Relaxed structures: P63/mmc Co(0001) on Fd-3m C(111)

7 cells of Co(0001) on 7 of C(111), with [5-1-40] along [2-31]; the film is strained by +2.0% and +2.0% in the plane and −2.2% along its normal. The learned potential PET-MAD placed the film on the substrate, for up to three pairs of terminations. DFT then relaxed up to 6 Å on each side of the interface, with the rest of the substrate held and the rest of the film rigid, and the same atoms of each slab alone.

The interface (C98Co42H7), relaxed in r2SCAN+rVV10:
147
Lattice="-1.2582 6.5379 0 -5.0329 -4.3586 0 0 0 40.32" pbc="T T F"
H -5.031 -1.453 7.407
H -2.515 -1.453 7.407
H -3.773 0.726 7.407
H -1.257 0.726 7.407
H -5.031 2.905 7.407
H -2.515 2.905 7.407
H -1.257 5.085 7.407
C -5.032 -1.453 8.508
C -2.516 -1.453 8.508
C -3.774 0.726 8.508
C -1.258 0.726 8.508
C -5.032 2.905 8.508
C -2.516 2.905 8.508
C -1.258 5.085 8.508
C -5.032 -2.906 8.992
C -3.774 -0.727 8.992
C -1.258 -0.727 8.992
C -5.032 1.452 8.992
C -2.516 1.452 8.992
C -3.774 3.632 8.992
C -1.258 3.632 8.992
C -5.033 -2.906 10.533
C -3.775 -0.727 10.533
C -1.258 -0.727 10.533
C -5.033 1.453 10.533
C -2.516 1.453 10.533
C -3.775 3.632 10.533
C -1.258 3.632 10.533
C -3.774 -2.18 11.046
C -5.033 0 11.046
C -2.516 0 11.046
C -3.774 2.179 11.046
C -1.258 2.179 11.046
C -2.516 4.358 11.046
C -1.258 6.537 11.046
C -3.775 -2.179 12.584
C -5.033 0 12.584
C -2.517 0 12.584
C 0 0 12.584
C -3.775 2.179 12.584
C -1.258 2.179 12.584
C -2.517 4.359 12.584
C -5.033 -1.453 13.097
C -2.517 -1.453 13.097
C -3.775 0.726 13.097
C -1.258 0.726 13.097
C -5.033 2.906 13.097
C -2.517 2.906 13.097
C -1.258 5.085 13.097
C -5.033 -1.453 14.638
C -2.517 -1.453 14.638
C -3.775 0.726 14.638
C -1.258 0.726 14.638
C -5.033 2.906 14.638
C -2.517 2.906 14.638
C -1.258 5.085 14.638
C -5.033 -2.906 15.152
C -3.775 -0.726 15.152
C -1.258 -0.726 15.152
C -5.033 1.453 15.152
C -2.517 1.453 15.152
C -3.775 3.632 15.152
C -1.258 3.632 15.152
C -5.033 -2.906 16.693
C -3.775 -0.726 16.693
C -1.258 -0.726 16.693
C -5.033 1.453 16.693
C -2.517 1.453 16.693
C -3.775 3.632 16.693
C -1.258 3.632 16.693
C -3.775 -2.179 17.207
C -5.033 0 17.207
C -2.517 0 17.207
C 0 0 17.207
C -3.775 2.179 17.207
C -1.258 2.179 17.207
C -2.517 4.359 17.207
C -2.516 4.356 18.749
C -5.032 -4.356 18.753
C -3.776 -2.178 18.753
C -5.036 0 18.755
C -2.516 -0.004 18.756
C -3.776 2.177 18.755
C -1.257 2.18 18.753
C -5.032 -1.452 19.263
C -2.518 -1.457 19.256
C -3.775 0.722 19.259
C -1.26 0.728 19.259
C -5.031 2.907 19.258
C -2.516 2.903 19.253
C -1.26 5.088 19.253
C -5.038 -1.451 20.841
C -2.517 -1.459 20.829
C -3.777 0.728 20.847
C -1.262 0.725 20.835
C -5.029 2.907 20.83
C -2.516 2.908 20.819
C -1.264 5.086 20.82
C -5.031 -2.91 21.333
C -3.771 -0.733 21.326
C -1.261 -0.727 21.296
C -5.05 1.452 21.318
C -2.518 1.464 21.318
C -3.769 3.626 21.293
C -1.262 3.638 21.293
Co -3.887 0.727 23.074
Co -4.339 -1.761 23.215
Co -1.915 -0.904 23.224
Co -1.545 1.621 23.225
Co -5.853 2.334 23.191
Co -3.534 3.258 23.277
Co -1.257 4.151 23.256
Co -3.732 -3.096 25.139
Co -3.395 -0.607 25.136
Co -1.031 0.281 25.123
Co -5.325 0.937 25.135
Co -3.023 1.84 25.145
Co -0.703 2.8 25.144
Co -2.657 4.357 25.19
Co -4.268 -1.761 27.184
Co -1.945 -0.824 27.189
Co -3.914 0.726 27.199
Co -1.575 1.659 27.181
Co -5.891 2.282 27.178
Co -3.555 3.208 27.189
Co -1.21 4.156 27.186
Co -3.734 -3.113 29.131
Co -3.375 -0.622 29.131
Co -1.038 0.311 29.131
Co -5.352 0.934 29.131
Co -3.015 1.868 29.131
Co -0.679 2.802 29.131
Co -2.656 4.359 29.131
Co -4.274 -1.764 31.088
Co -1.937 -0.83 31.088
Co -3.914 0.727 31.088
Co -1.577 1.661 31.088
Co -5.891 2.283 31.088
Co -3.555 3.217 31.088
Co -1.218 4.151 31.088
Co -3.734 -3.113 33.044
Co -3.375 -0.622 33.044
Co -1.038 0.311 33.044
Co -5.352 0.934 33.044
Co -3.015 1.868 33.044
Co -0.679 2.802 33.044
Co -2.656 4.359 33.044

The strained slab of P63/mmc Co(0001) alone (Co42), relaxed in r2SCAN+rVV10:
42
Lattice="-1.2582 6.5379 0 -5.0329 -4.3586 0 0 0 23.04" pbc="T T F"
Co -4.297 -1.751 6.626
Co -1.96 -0.817 6.626
Co -3.938 0.74 6.626
Co -1.601 1.674 6.626
Co -5.915 2.297 6.626
Co -3.578 3.231 6.626
Co -1.242 4.165 6.626
Co -3.764 -3.1 8.521
Co -3.404 -0.61 8.521
Co -1.068 0.324 8.521
Co -5.382 0.947 8.521
Co -3.045 1.881 8.521
Co -0.708 2.815 8.521
Co -2.685 4.372 8.521
Co -4.295 -1.748 10.556
Co -1.958 -0.814 10.556
Co -3.936 0.742 10.556
Co -1.599 1.676 10.556
Co -5.913 2.299 10.556
Co -3.576 3.233 10.556
Co -1.239 4.167 10.556
Co -3.762 -3.1 12.498
Co -3.402 -0.61 12.498
Co -1.066 0.325 12.498
Co -5.38 0.947 12.498
Co -3.043 1.881 12.498
Co -0.706 2.815 12.498
Co -2.683 4.372 12.498
Co -4.301 -1.751 14.455
Co -1.965 -0.817 14.455
Co -3.942 0.74 14.455
Co -1.605 1.674 14.455
Co -5.919 2.296 14.455
Co -3.582 3.23 14.455
Co -1.246 4.164 14.455
Co -3.762 -3.1 16.411
Co -3.402 -0.61 16.411
Co -1.066 0.325 16.411
Co -5.38 0.947 16.411
Co -3.043 1.881 16.411
Co -0.706 2.815 16.411
Co -2.683 4.372 16.411
